Relaxed surfaces of Sr3Ru8O16 (P-1)

Miller indices refer to the conventional cell with roughly a = 4.9 Å, b = 6.2 Å, c = 11.8 Å, alpha = 90.0°, beta = 88.2°, gamma = 90.0°. A slab's termination, or an adsorbate's site, needn't be the most stable one. Unless it was free, the lattice is the bulk crystal's, which may come from another functional.

A (001) slab (32 O, 16 Ru and 6 Sr atoms, net moment 3.7 μB), relaxed in r2SCAN:
54
Lattice="8.0021 0 0 -1.8511 7.8047 0 0 0 27.0703" pbc="T T F"
Sr 0.015 0.071 8.037
O 1.767 2.671 9.523
O 4.873 6.604 9.512
O 7.209 1.591 9.553
O 2.291 5.447 9.57
O 4.184 0.471 9.729
O -0.732 4.387 9.71
O -0.394 7.264 9.672
O 4.525 3.366 9.765
Ru 3.323 2.076 10.626
Ru 1.062 4.281 10.608
Ru 4.012 5.128 10.621
Ru 5.977 0.391 10.672
Ru 0.954 1.232 10.682
Ru 6.274 2.96 10.687
Ru 6.419 5.962 10.677
Ru 1.364 6.824 10.673
O 0.164 2.86 11.688
O 2.816 3.845 11.686
O 3.19 6.76 11.668
O 5.903 7.74 11.749
O 2.501 0.629 11.804
O 5.041 1.765 11.843
O 5.546 4.52 11.816
O 0.118 5.649 11.826
Sr 6.969 1.656 13.435
Sr 2.045 5.557 13.425
Sr 3.25 2.163 13.635
Sr 6.322 6.067 13.645
O 5.177 2.054 15.227
O 0.247 5.975 15.244
O -0.284 3.19 15.266
O 2.465 3.883 15.322
O 2.821 7.104 15.254
O 2.053 0.959 15.383
O 5.178 4.864 15.402
O 5.551 7.778 15.384
Ru 3.945 0.859 16.384
Ru 6.896 1.743 16.444
Ru 1.263 2.587 16.388
Ru 4.242 3.428 16.398
Ru -0.999 4.8 16.397
Ru 1.949 5.662 16.393
Ru 4.356 6.496 16.449
Ru -0.697 7.342 16.462
O 5.694 0.453 17.306
O 6.035 3.348 17.341
O 0.76 4.359 17.398
O 1.098 7.237 17.361
O 0.449 1.148 17.547
O 3.01 2.228 17.517
O 6.077 6.176 17.5
O 3.495 5.02 17.559
Sr 2.202 3.748 19.033

A (001) slab (16 O, 8 Ru and 3 Sr atoms, net moment 1.9 μB), relaxed in r2SCAN with the first 10 atoms held:
27
Lattice="4.9686 0 0 0.0154 6.2849 0 0 0 25.2473" pbc="T T F"
Sr 4.309 4.447 11.606
Sr 1.272 1.215 11.818
O 0.15 2.788 13.414
O 2.631 4.088 13.44
O 0.401 5.826 13.518
O 2.921 1.057 13.589
Ru 4.619 1.197 14.602
Ru 1.832 2.55 14.584
Ru 4.304 4.322 14.589
Ru 2.16 5.678 14.592
O 1.803 6.056 7.727
O 4.288 4.726 7.763
O 1.994 3.02 7.922
O 4.469 1.492 7.95
Ru 3.433 0.03 8.78
Ru 1.275 1.346 8.807
Ru 0.976 4.478 8.785
Ru 3.747 3.154 8.851
O 2.662 4.714 9.854
O 0.214 6.11 9.893
O 2.922 1.59 9.961
O 0.46 2.901 9.999
O 3.561 2.674 15.548
O 1.085 4.194 15.6
O 1.362 0.966 15.732
O 3.824 5.917 15.768
Sr 0.646 5.688 17.271
